Relaxed point defects in VTiO3 (R-3)

Each is one defect in a periodic cell, named by the atoms that it adds and removes. Nearby atoms may have rearranged, and its site needn't be the most stable one. Unless it was free, the lattice is the bulk crystal's, which may come from another functional.

One O vacancy (O47Ti16V16), relaxed in r2SCAN:
79
Lattice="5.0526 -8.7514 0 -10.1053 0 0 20.2105 -11.6686 -9.3024" pbc="T T T"
V 15.164 -17.512 -9.136
V 20.203 -17.5 -9.143
V 12.643 -13.13 -9.142
V 17.68 -13.123 -9.141
O 13.365 -17.583 -8.102
O 18.403 -17.576 -8.105
O 10.935 -15.914 -8.098
O 15.992 -15.912 -8.101
O 13.597 -14.649 -8.102
O 18.656 -14.63 -8.099
O 10.865 -13.209 -8.085
O 15.886 -13.201 -8.105
O 8.371 -11.529 -8.096
O 13.444 -11.544 -8.072
O 11.08 -10.289 -8.069
O 16.099 -10.26 -8.101
Ti 10.092 -11.693 -7.262
Ti 12.635 -16.055 -7.24
Ti 17.687 -16.023 -7.242
Ti 15.155 -11.673 -7.241
Ti 10.122 -14.592 -6.709
Ti 15.154 -14.589 -6.716
Ti 7.586 -10.219 -6.716
Ti 12.632 -10.165 -6.708
O 9.144 -15.986 -5.856
O 14.2 -15.997 -5.859
O 11.812 -14.722 -5.854
O 16.857 -14.706 -5.861
O 14.421 -13.054 -5.862
O 9.377 -13.044 -5.869
O 6.607 -11.612 -5.857
O 9.262 -10.35 -5.853
O 6.842 -8.675 -5.858
O 14.293 -10.363 -5.832
O 11.901 -8.653 -5.846
V 7.593 -13.115 -4.822
V 12.619 -13.101 -4.846
V 5.049 -8.755 -4.813
V 10.108 -8.768 -4.821
V 10.188 -11.642 -4.552
V 5.053 -11.676 -4.483
V 2.528 -7.282 -4.484
V 7.584 -7.294 -4.488
O 8.338 -11.744 -3.46
O 8.545 -8.81 -3.453
O 0.727 -7.365 -3.455
O 5.79 -7.37 -3.45
O -1.703 -5.683 -3.459
O 3.369 -5.697 -3.455
O 0.972 -4.433 -3.455
O 6.017 -4.422 -3.463
O 3.27 -11.747 -3.437
O 0.838 -10.068 -3.449
O 5.886 -10.081 -3.448
O 3.49 -8.803 -3.446
Ti 2.531 -10.208 -2.588
Ti 7.588 -10.227 -2.601
Ti -0.003 -5.828 -2.596
Ti 5.065 -5.828 -2.593
Ti -0.001 -8.746 -2.068
Ti 5.061 -8.749 -2.061
Ti -2.526 -4.372 -2.072
Ti 2.537 -4.378 -2.073
O -0.957 -10.153 -1.209
O 4.094 -10.148 -1.199
O 1.693 -8.882 -1.208
O 6.752 -8.888 -1.203
O -0.742 -7.213 -1.209
O 4.32 -7.219 -1.204
O -3.485 -5.781 -1.208
O 1.557 -5.772 -1.212
O -0.832 -4.504 -1.208
O 4.23 -4.516 -1.204
O -3.258 -2.839 -1.207
O 1.802 -2.844 -1.211
V -2.53 -7.3 -0.152
V 2.513 -7.286 -0.171
V -5.051 -2.92 -0.169
V 0.007 -2.918 -0.167
